Relaxed crystal structures

TbSb3S6 (P21/m), relaxed in r2SCAN+rVV10:
{"group": "P2_1/m", "cell": {"a": 11.212, "b": 3.815, "c": 11.554, "beta": 98.73}, "sites": [["Tb", "2e", 0.1845, 0.25, 0.0236], ["Sb", "2e", 0.3363, 0.25, 0.4095], ["Sb", "2e", 0.5787, 0.25, 0.1653], ["Sb", "2e", 0.9798, 0.25, 0.7051], ["S", "2e", 0.1179, 0.25, 0.4409], ["S", "2e", 0.2722, 0.25, 0.7926], ["S", "2e", 0.6257, 0.25, 0.4468], ["S", "2e", 0.6233, 0.25, 0.964], ["S", "2e", 0.7928, 0.25, 0.791], ["S", "2e", 0.9575, 0.25, 0.1106]]}

TbBi3Se6 (P21/m), relaxed in r2SCAN+rVV10:
{"group": "P2_1/m", "cell": {"a": 12.107, "b": 4.078, "c": 11.995, "beta": 107.14}, "sites": [["Tb", "2e", 0.1873, 0.25, 0.0382], ["Bi", "2e", 0.3369, 0.25, 0.4325], ["Bi", "2e", 0.5937, 0.25, 0.1497], ["Bi", "2e", 0.9768, 0.25, 0.6934], ["Se", "2e", 0.1197, 0.25, 0.4737], ["Se", "2e", 0.2458, 0.25, 0.8068], ["Se", "2e", 0.5826, 0.25, 0.4038], ["Se", "2e", 0.6163, 0.25, 0.9262], ["Se", "2e", 0.7799, 0.25, 0.7654], ["Se", "2e", 0.9641, 0.25, 0.1034]]}

TbSb3Te6 (P21/m), relaxed in r2SCAN+rVV10:
{"group": "P2_1/m", "cell": {"a": 12.933, "b": 4.228, "c": 12.893, "beta": 109.23}, "sites": [["Tb", "2e", 0.192, 0.25, 0.0416], ["Sb", "2e", 0.343, 0.25, 0.448], ["Sb", "2e", 0.6038, 0.25, 0.1427], ["Sb", "2e", 0.9578, 0.25, 0.6963], ["Te", "2e", 0.1258, 0.25, 0.4743], ["Te", "2e", 0.2359, 0.25, 0.8027], ["Te", "2e", 0.5714, 0.25, 0.3903], ["Te", "2e", 0.6106, 0.25, 0.9224], ["Te", "2e", 0.7644, 0.25, 0.7573], ["Te", "2e", 0.9712, 0.25, 0.1053]]}

TbP3S6 (P21/m), relaxed in r2SCAN+rVV10:
{"group": "P2_1/m", "cell": {"a": 11.252, "b": 3.48, "c": 11.484, "beta": 104.14}, "sites": [["Tb", "2e", 0.1824, 0.25, 0.0268], ["P", "2e", 0.3288, 0.25, 0.4424], ["P", "2e", 0.6206, 0.25, 0.1482], ["P", "2e", 0.9356, 0.25, 0.7163], ["S", "2e", 0.1335, 0.25, 0.4322], ["S", "2e", 0.2495, 0.25, 0.7903], ["S", "2e", 0.6217, 0.25, 0.4313], ["S", "2e", 0.6231, 0.25, 0.9656], ["S", "2e", 0.7731, 0.25, 0.7763], ["S", "2e", 0.9735, 0.25, 0.1207]]}

TbAs3Te6 (P21/m), relaxed in r2SCAN+rVV10:
{"group": "P2_1/m", "cell": {"a": 12.465, "b": 4.072, "c": 12.618, "beta": 110.42}, "sites": [["Tb", "2e", 0.1942, 0.25, 0.0429], ["As", "2e", 0.3513, 0.25, 0.4545], ["As", "2e", 0.6145, 0.25, 0.1418], ["As", "2e", 0.9393, 0.25, 0.6922], ["Te", "2e", 0.1321, 0.25, 0.4679], ["Te", "2e", 0.2313, 0.25, 0.799], ["Te", "2e", 0.5667, 0.25, 0.3918], ["Te", "2e", 0.6015, 0.25, 0.927], ["Te", "2e", 0.7501, 0.25, 0.7448], ["Te", "2e", 0.9751, 0.25, 0.1138]]}

As2S3 (Pnma), no spin, relaxed in r2SCAN+rVV10:
{"group": "Pnma", "cell": {"a": 11.212, "b": 3.536, "c": 11.1}, "sites": [["As", "4c", 0.5513, 0.25, 0.1742], ["As", "4c", 0.631, 0.75, 0.4596], ["S", "4c", 0.6315, 0.75, 0.0617], ["S", "4c", 0.7023, 0.25, 0.3128], ["S", "4c", 0.446, 0.75, 0.3818]]}

TbAs3S6 (P21/m), relaxed in r2SCAN+rVV10:
{"group": "P2_1/m", "cell": {"a": 11.215, "b": 3.629, "c": 11.371, "beta": 104.62}, "sites": [["Tb", "2e", 0.1865, 0.25, 0.0313], ["As", "2e", 0.3333, 0.25, 0.4401], ["As", "2e", 0.6081, 0.25, 0.1486], ["As", "2e", 0.9505, 0.25, 0.7082], ["S", "2e", 0.127, 0.25, 0.446], ["S", "2e", 0.2522, 0.25, 0.7943], ["S", "2e", 0.6097, 0.25, 0.4239], ["S", "2e", 0.6183, 0.25, 0.9521], ["S", "2e", 0.7755, 0.25, 0.7717], ["S", "2e", 0.9686, 0.25, 0.1151]]}

TbSb3Se6 (P21/m), relaxed in r2SCAN+rVV10:
{"group": "P2_1/m", "cell": {"a": 11.848, "b": 3.967, "c": 12.055, "beta": 101.71}, "sites": [["Tb", "2e", 0.1852, 0.25, 0.027], ["Sb", "2e", 0.3382, 0.25, 0.4185], ["Sb", "2e", 0.5891, 0.25, 0.1592], ["Sb", "2e", 0.9723, 0.25, 0.7023], ["Se", "2e", 0.1207, 0.25, 0.4525], ["Se", "2e", 0.2579, 0.25, 0.7937], ["Se", "2e", 0.6129, 0.25, 0.4314], ["Se", "2e", 0.6218, 0.25, 0.9522], ["Se", "2e", 0.7849, 0.25, 0.7833], ["Se", "2e", 0.9625, 0.25, 0.1085]]}

TbBi3S6 (P21/m), relaxed in r2SCAN+rVV10:
{"group": "P2_1/m", "cell": {"a": 11.543, "b": 3.939, "c": 11.409, "beta": 104.96}, "sites": [["Tb", "2e", 0.1854, 0.25, 0.0372], ["Bi", "2e", 0.3338, 0.25, 0.4241], ["Bi", "2e", 0.5892, 0.25, 0.1548], ["Bi", "2e", 0.9866, 0.25, 0.6936], ["S", "2e", 0.1174, 0.25, 0.4671], ["S", "2e", 0.2539, 0.25, 0.8075], ["S", "2e", 0.5945, 0.25, 0.4163], ["S", "2e", 0.6194, 0.25, 0.9327], ["S", "2e", 0.7896, 0.25, 0.7702], ["S", "2e", 0.9599, 0.25, 0.1049]]}

TbAs3Se6 (P21/m), relaxed in r2SCAN+rVV10:
{"group": "P2_1/m", "cell": {"a": 11.729, "b": 3.797, "c": 11.795, "beta": 108.89}, "sites": [["Tb", "2e", 0.1917, 0.25, 0.0397], ["As", "2e", 0.3422, 0.25, 0.4561], ["As", "2e", 0.6147, 0.25, 0.1413], ["As", "2e", 0.9431, 0.25, 0.702], ["Se", "2e", 0.1307, 0.25, 0.4601], ["Se", "2e", 0.2381, 0.25, 0.7969], ["Se", "2e", 0.5832, 0.25, 0.3985], ["Se", "2e", 0.6085, 0.25, 0.9331], ["Se", "2e", 0.7601, 0.25, 0.7552], ["Se", "2e", 0.9735, 0.25, 0.1127]]}
